Relaxed structures from a DFT study of these cases:
- Ti in place of one Cu atom in the top plane of the Cu(100) surface
- Ti in place of one Cu atom 1.8 Å below the Cu(100) surface
- Ti in place of one Cu atom 3.6 Å below the Cu(100) surface
- Ti in place of one Cu atom 5.4 Å below the Cu(100) surface

They can include metastable forms, forms that only their symmetry keeps from distorting, and reference structures, such as a clean host or a free molecule. Many lattices were held, and may come from another functional. Learned potentials proposed many of the starting structures, and made any amorphous part.

A slab (62 Cu and 1 Ti atoms), relaxed in rev-vdW-DF2 with the first 18 atoms held:
63
Lattice="7.6515 0 0 0 7.6515 0 0 0 24.3" pbc="T T F"
Cu 1.275 1.275 5.5
Cu 3.826 1.275 5.5
Cu 6.376 1.275 5.5
Cu 1.275 3.826 5.5
Cu 3.826 3.826 5.5
Cu 6.376 3.826 5.5
Cu 1.275 6.376 5.5
Cu 3.826 6.376 5.5
Cu 6.376 6.376 5.5
Cu 0 0 7.303
Cu 2.55 0 7.303
Cu 5.101 0 7.303
Cu 0 2.55 7.303
Cu 2.55 2.55 7.303
Cu 5.101 2.55 7.303
Cu 0 5.101 7.303
Cu 2.55 5.101 7.303
Cu 5.101 5.101 7.303
Cu 1.272 1.272 9.11
Cu 3.829 1.273 9.111
Cu 6.376 1.274 9.112
Cu 1.273 3.829 9.111
Cu 3.829 3.829 9.111
Cu 6.376 3.826 9.112
Cu 1.274 6.376 9.112
Cu 3.826 6.376 9.112
Cu 6.376 6.376 9.109
Cu 2.549 2.549 10.898
Cu 5.103 2.549 10.916
Cu 7.649 2.549 10.917
Cu 2.549 5.103 10.916
Cu 5.101 5.101 10.922
Cu 7.65 5.101 10.923
Cu 2.549 7.649 10.917
Cu 5.101 7.65 10.923
Cu 7.65 7.65 10.923
Cu 1.282 1.282 12.711
Cu 3.817 1.282 12.71
Cu 6.375 1.275 12.728
Cu 1.282 3.817 12.71
Cu 3.816 3.816 12.71
Cu 6.374 3.824 12.728
Cu 1.275 6.375 12.728
Cu 3.824 6.374 12.728
Cu 6.375 6.375 12.731
Cu 2.549 0.018 14.517
Cu 0.018 2.549 14.517
Cu 5.085 2.549 14.517
Cu 2.549 5.085 14.517
Cu 5.101 5.101 14.53
Cu 7.649 5.101 14.53
Cu 5.101 7.649 14.53
Cu 7.649 7.649 14.53
Cu 2.551 2.551 14.56
Cu 1.26 1.26 16.313
Cu 3.847 1.259 16.313
Cu 6.377 1.302 16.287
Cu 1.259 3.847 16.313
Cu 3.847 3.847 16.313
Cu 6.377 3.786 16.287
Cu 1.303 6.377 16.287
Cu 3.787 6.377 16.287
Ti 6.37 6.37 16.446

A slab (62 Cu and 1 Ti atoms), relaxed in rev-vdW-DF2 with the first 18 atoms held:
63
Lattice="7.6515 0 0 0 7.6515 0 0 0 24.3" pbc="T T F"
Cu 1.275 1.275 5.5
Cu 3.826 1.275 5.5
Cu 6.376 1.275 5.5
Cu 1.275 3.826 5.5
Cu 3.826 3.826 5.5
Cu 6.376 3.826 5.5
Cu 1.275 6.376 5.5
Cu 3.826 6.376 5.5
Cu 6.376 6.376 5.5
Cu 0 0 7.303
Cu 2.55 0 7.303
Cu 5.101 0 7.303
Cu 0 2.55 7.303
Cu 2.55 2.55 7.303
Cu 5.101 2.55 7.303
Cu 0 5.101 7.303
Cu 2.55 5.101 7.303
Cu 5.101 5.101 7.303
Cu 1.274 1.274 9.114
Cu 3.826 1.276 9.115
Cu 6.378 1.274 9.114
Cu 1.276 3.826 9.115
Cu 3.826 3.826 9.097
Cu 6.375 3.826 9.115
Cu 1.274 6.378 9.114
Cu 3.826 6.375 9.115
Cu 6.378 6.378 9.114
Cu 0 0 10.929
Cu 2.553 0 10.926
Cu 5.099 0 10.926
Cu 0 2.553 10.926
Cu 2.555 2.555 10.911
Cu 5.097 2.555 10.911
Cu 0 5.099 10.926
Cu 2.555 5.097 10.911
Cu 5.097 5.097 10.911
Cu 1.292 1.292 12.729
Cu 3.826 1.281 12.739
Cu 6.36 1.292 12.729
Cu 1.281 3.826 12.739
Cu 3.826 3.826 12.732
Cu 6.37 3.826 12.739
Cu 1.292 6.36 12.729
Cu 3.826 6.37 12.739
Cu 6.36 6.36 12.729
Ti 0 0 14.603
Cu 2.564 0 14.564
Cu 5.088 0 14.564
Cu 2.549 2.549 14.562
Cu 5.102 2.549 14.562
Cu 0 2.564 14.564
Cu 0 5.088 14.564
Cu 2.549 5.103 14.561
Cu 5.103 5.103 14.561
Cu 3.826 1.278 16.322
Cu 1.277 3.826 16.322
Cu 3.826 3.826 16.321
Cu 6.374 3.826 16.322
Cu 3.826 6.374 16.322
Cu 1.288 1.289 16.385
Cu 6.363 1.289 16.385
Cu 1.289 6.363 16.385
Cu 6.363 6.363 16.385

A slab (62 Cu and 1 Ti atoms), relaxed in rev-vdW-DF2 with the first 18 atoms held:
63
Lattice="7.6515 0 0 0 7.6515 0 0 0 24.3" pbc="T T F"
Cu 1.275 1.275 5.5
Cu 3.826 1.275 5.5
Cu 6.376 1.275 5.5
Cu 1.275 3.826 5.5
Cu 3.826 3.826 5.5
Cu 6.376 3.826 5.5
Cu 1.275 6.376 5.5
Cu 3.826 6.376 5.5
Cu 6.376 6.376 5.5
Cu 0 0 7.303
Cu 2.55 0 7.303
Cu 5.101 0 7.303
Cu 0 2.55 7.303
Cu 2.55 2.55 7.303
Cu 5.101 2.55 7.303
Cu 0 5.101 7.303
Cu 2.55 5.101 7.303
Cu 5.101 5.101 7.303
Cu 1.275 1.275 9.127
Cu 3.825 1.276 9.114
Cu 6.376 1.276 9.114
Cu 1.276 3.825 9.114
Cu 3.836 3.837 9.108
Cu 6.366 3.837 9.108
Cu 1.276 6.376 9.114
Cu 3.836 6.366 9.108
Cu 6.366 6.366 9.107
Cu 5.1 2.55 10.936
Cu 2.57 2.57 10.917
Cu 7.629 2.57 10.917
Cu 2.549 5.101 10.936
Cu 7.65 5.101 10.935
Cu 2.57 7.629 10.917
Cu 7.629 7.629 10.917
Cu 5.1 7.651 10.935
Cu 5.1 5.101 10.952
Ti 1.274 1.275 12.737
Cu 3.845 1.275 12.774
Cu 6.356 1.274 12.773
Cu 1.274 3.846 12.774
Cu 3.819 3.82 12.772
Cu 6.378 3.82 12.771
Cu 1.274 6.357 12.773
Cu 3.82 6.379 12.771
Cu 6.378 6.379 12.77
Cu 5.1 2.548 14.605
Cu 2.564 2.565 14.615
Cu 7.632 2.565 14.616
Cu 2.548 5.101 14.606
Cu 5.1 5.1 14.595
Cu 7.649 5.101 14.605
Cu 2.564 7.633 14.616
Cu 5.101 7.649 14.605
Cu 7.632 7.633 14.616
Cu 1.274 1.275 16.352
Cu 3.823 1.275 16.377
Cu 6.375 1.274 16.379
Cu 1.274 3.825 16.377
Cu 3.829 3.83 16.375
Cu 6.37 3.83 16.377
Cu 1.274 6.376 16.379
Cu 3.829 6.37 16.377
Cu 6.37 6.37 16.38

A slab (62 Cu and 1 Ti atoms), relaxed in rev-vdW-DF2 with the first 18 atoms held:
63
Lattice="7.6515 0 0 0 7.6515 0 0 0 24.3" pbc="T T F"
Cu 1.275 1.275 5.5
Cu 3.826 1.275 5.5
Cu 6.376 1.275 5.5
Cu 1.275 3.826 5.5
Cu 3.826 3.826 5.5
Cu 6.376 3.826 5.5
Cu 1.275 6.376 5.5
Cu 3.826 6.376 5.5
Cu 6.376 6.376 5.5
Cu 0 0 7.303
Cu 2.55 0 7.303
Cu 5.101 0 7.303
Cu 0 2.55 7.303
Cu 2.55 2.55 7.303
Cu 5.101 2.55 7.303
Cu 0 5.101 7.303
Cu 2.55 5.101 7.303
Cu 5.101 5.101 7.303
Cu 1.29 1.291 9.11
Cu 3.826 1.278 9.126
Cu 6.361 1.291 9.11
Cu 1.277 3.826 9.126
Cu 3.825 3.826 9.123
Cu 6.374 3.826 9.126
Cu 1.29 6.361 9.11
Cu 3.826 6.374 9.126
Cu 6.361 6.361 9.11
Ti 0 0.001 10.961
Cu 2.567 0 10.953
Cu 5.085 0 10.953
Cu -0.001 2.568 10.953
Cu 2.55 2.551 10.95
Cu 5.101 2.551 10.95
Cu 0 5.085 10.953
Cu 2.55 5.101 10.95
Cu 5.101 5.101 10.95
Cu 1.295 1.296 12.798
Cu 3.825 1.281 12.781
Cu 6.356 1.296 12.798
Cu 1.28 3.826 12.781
Cu 3.825 3.826 12.779
Cu 6.37 3.826 12.781
Cu 1.295 6.357 12.798
Cu 3.826 6.371 12.781
Cu 6.356 6.357 12.798
Cu -0.001 0.001 14.581
Cu 2.556 0.001 14.602
Cu 5.095 0.001 14.602
Cu -0.001 2.557 14.602
Cu 2.559 2.561 14.616
Cu 5.091 2.56 14.616
Cu -0.001 5.096 14.602
Cu 2.559 5.092 14.616
Cu 5.091 5.092 14.616
Cu 1.273 1.274 16.355
Cu 3.825 1.279 16.364
Cu 6.378 1.274 16.355
Cu 1.278 3.827 16.364
Cu 3.825 3.827 16.407
Cu 6.373 3.827 16.364
Cu 1.273 6.379 16.355
Cu 3.825 6.374 16.364
Cu 6.378 6.379 16.355
